Relaxed surfaces of CsCu5PdP2 (P4/mmm)

Miller indices refer to the conventional cell with roughly a = 4.1 Å, c = 9.6 Å. A slab's termination, or an adsorbate's site, needn't be the most stable one. Unless it was free, the lattice is the bulk crystal's, which may come from another functional.

A (001) slab (4 Cs, 20 Cu, 8 P and 4 Pd atoms), relaxed in r2SCAN:
36
Lattice="5.7531 0 0 0 5.7531 0 0 0 36.2105" pbc="T T F"
Cs 0 0 8.553
P 2.877 0 10.591
P 0 2.877 10.591
Cu 1.489 1.489 11.544
Cu 4.264 1.489 11.544
Cu 1.489 4.264 11.544
Cu 4.264 4.264 11.544
Cu 0 0 13.103
Pd 2.877 0 13.151
Pd 0 2.877 13.151
Cu 2.877 2.877 13.203
Cu 1.423 1.423 14.76
Cu 4.33 1.423 14.76
Cu 1.423 4.33 14.76
Cu 4.33 4.33 14.76
P 2.877 0 15.71
P 0 2.877 15.71
Cs 0 0 18.105
Cs 2.877 2.877 18.105
P 2.877 0 20.5
P 0 2.877 20.5
Cu 1.423 1.423 21.45
Cu 4.33 1.423 21.45
Cu 1.423 4.33 21.45
Cu 4.33 4.33 21.45
Cu 2.877 2.877 23.008
Cu 0 0 23.107
Pd 2.877 0 23.059
Pd 0 2.877 23.059
Cu 1.489 1.489 24.667
Cu 4.264 1.489 24.667
Cu 1.489 4.264 24.667
Cu 4.264 4.264 24.667
P 2.877 0 25.619
P 0 2.877 25.619
Cs 0 0 27.657

A (001) slab with Cs beyond the crystal's formula (2 Cs, 5 Cu, 2 P and 1 Pd atoms), relaxed in r2SCAN:
10
Lattice="4.0681 0 0 0 4.0681 0 0 0 26.2952" pbc="T T F"
Cs 0 0 8.513
P 2.034 2.034 10.531
Cu 2.034 0 11.547
Cu 0 2.034 11.547
Cu 0 0 13.148
Pd 2.034 2.034 13.148
Cu 2.034 0 14.748
Cu 0 2.034 14.748
P 2.034 2.034 15.764
Cs 0 0 17.782
